Relaxed structures: I4/mmm Th2N2Te(102) on Fm-3m NaCl(100)

1 cell of Th2N2Te(102) on 4 of NaCl(100), with [010] along [011]; the film is strained by +1.7% and −4.2% in the plane and +0.9% along its normal. The learned potential PET-MAD placed the film on the substrate, for up to three pairs of terminations. DFT then relaxed up to 6 Å on each side of the interface, with the rest of the substrate held and the rest of the film rigid, and the same atoms of each slab alone.

The interface (28 Cl, 22 N, 28 Na, 11 Te and 22 Th atoms), relaxed in r2SCAN+rVV10:
111
Lattice="3.9255 0 0 0 15.7018 0 0 0 51.2" pbc="T T F"
Cl 1.966 1.96 6.789
Cl 1.966 5.886 6.789
Cl 1.966 9.811 6.789
Cl 1.966 13.737 6.789
Na 0.003 -0.001 6.895
Na 0.003 3.925 6.895
Na 0.003 7.85 6.895
Na 0.003 11.775 6.895
Cl 0.003 -0.001 9.634
Na 1.974 1.968 9.603
Cl 0.003 3.925 9.634
Na 1.974 5.893 9.603
Cl 0.003 7.85 9.634
Na 1.974 9.819 9.603
Cl 0.003 11.776 9.634
Na 1.974 13.744 9.603
Na 0 0 12.401
Cl 1.963 1.963 12.401
Na 0 3.925 12.401
Cl 1.963 5.888 12.401
Na 0 7.851 12.401
Cl 1.963 9.814 12.401
Na 0 11.776 12.401
Cl 1.963 13.739 12.401
Cl 0 0 15.177
Na 1.963 1.963 15.177
Cl 0 3.925 15.177
Na 1.963 5.888 15.177
Cl 0 7.851 15.177
Na 1.963 9.814 15.177
Cl 0 11.776 15.177
Na 1.963 13.739 15.177
Na 0 0 17.953
Cl 1.963 1.963 17.953
Na 0 3.925 17.953
Cl 1.963 5.888 17.953
Na 0 7.851 17.953
Cl 1.963 9.814 17.953
Na 0 11.776 17.953
Cl 1.963 13.739 17.953
Na 1.968 1.946 20.618
Cl 0.005 3.979 20.604
Cl 0.005 7.883 20.749
Na 1.968 6.014 20.776
Na 1.968 9.765 20.767
Cl 0.006 15.671 20.779
Na 1.969 13.677 20.892
Cl 0.006 11.71 20.99
Na 0.014 4.098 23.162
Cl 1.975 2.113 23.29
Na 0.012 0.017 23.598
Cl 1.977 5.776 23.771
Cl 1.975 13.789 23.76
Na 0.013 11.802 24.129
Cl 1.977 9.862 25.065
Na 0.016 6.755 25.656
Th 1.979 3.421 26.019
N 0.016 4.442 26.383
N 0.015 12.508 26.439
Te 0.016 0.702 26.608
Th 1.978 13.446 27.034
Th 0.015 10.431 27.55
N 1.979 3.524 28.247
Te 1.978 7.468 28.228
N 1.978 11.47 28.209
Th 0.017 4.567 28.829
Th 1.979 1.446 29.374
N 0.016 10.279 29.908
Te 0.016 14.215 29.94
N 0.017 2.512 30.003
Th 1.978 11.294 30.571
Th 0.016 8.224 31.066
N 1.98 1.326 31.685
Te 1.984 5.28 31.709
N 1.978 9.247 31.73
Th 0.015 2.33 32.345
Th 1.983 14.994 32.824
N 0.018 8.071 33.436
N 0.015 0.291 33.481
Te 0.022 12.026 33.461
Th 1.978 9.076 34.097
Th 0.02 6.038 34.576
Te 1.984 3.07 35.213
N 1.978 7.037 35.233
N 1.98 14.817 35.188
Th 0.015 0.12 35.849
Th 1.983 12.783 36.327
N 0.018 5.861 36.94
Te 0.022 9.815 36.965
N 0.015 13.782 36.985
Th 1.978 6.865 37.6
Th 0.02 3.827 38.079
Te 1.984 0.859 38.716
N 1.978 4.826 38.737
N 1.98 12.606 38.692
Th 0.013 13.672 39.329
Th 1.978 10.582 39.764
N 0.02 3.652 40.446
Te 0.029 7.64 40.463
N 0.017 11.575 40.453
Th 1.977 4.741 41.034
Th 0.021 1.619 41.716
N 1.981 10.482 42.133
Te 1.994 14.348 42.152
N 1.984 2.694 42.261
Th 0.014 11.516 42.718
Th 1.983 8.518 43.34
Te 0.039 5.571 43.935
N 0.018 9.465 43.92
N 0.022 1.898 44.103
Th 1.985 2.888 44.431

The strained slab of I4/mmm Th2N2Te(102) alone (22 N, 11 Te and 22 Th atoms), relaxed in r2SCAN+rVV10:
55
Lattice="3.9255 0 0 0 15.7018 0 0 0 32" pbc="T T F"
Th 1.989 3.326 6.753
N 0.026 4.312 7.122
Te 0.026 0.637 7.292
N 0.025 12.421 7.303
Th 1.988 13.382 7.89
Th 0.025 10.379 8.487
N 1.989 3.501 8.947
Te 1.988 7.531 9.043
N 1.988 11.424 9.069
Th 0.026 4.583 9.487
Th 1.989 1.464 10.147
Te 0.026 14.227 10.73
N 0.026 2.536 10.759
N 0.025 10.312 10.764
Th 1.988 11.312 11.445
Th 0.025 8.21 11.865
N 1.99 1.344 12.474
Te 1.994 5.298 12.499
N 1.987 9.265 12.519
Th 0.025 2.349 13.134
Th 1.992 15.012 13.613
N 0.027 8.089 14.226
N 0.024 0.309 14.271
Te 0.031 12.044 14.25
Th 1.988 9.094 14.886
Th 0.029 6.056 15.365
Te 1.994 3.088 16.002
N 1.987 7.055 16.022
N 1.99 14.835 15.977
Th 0.025 0.138 16.638
Th 1.992 12.801 17.117
N 0.027 5.879 17.729
Te 0.031 9.833 17.754
N 0.024 13.8 17.774
Th 1.988 6.883 18.39
Th 0.029 3.845 18.868
Te 1.994 0.877 19.506
N 1.987 4.844 19.526
N 1.99 12.624 19.481
Th 0.022 13.691 20.119
Th 1.988 10.6 20.553
N 0.03 3.67 21.235
N 0.026 11.593 21.242
Te 0.039 7.659 21.252
Th 1.987 4.759 21.823
Th 0.031 1.637 22.505
N 1.991 10.5 22.922
Te 2.004 14.367 22.941
N 1.993 2.712 23.05
Th 0.023 11.534 23.507
Th 1.992 8.536 24.13
Te 0.048 5.589 24.724
N 0.027 9.483 24.709
N 0.031 1.916 24.892
Th 1.995 2.906 25.22
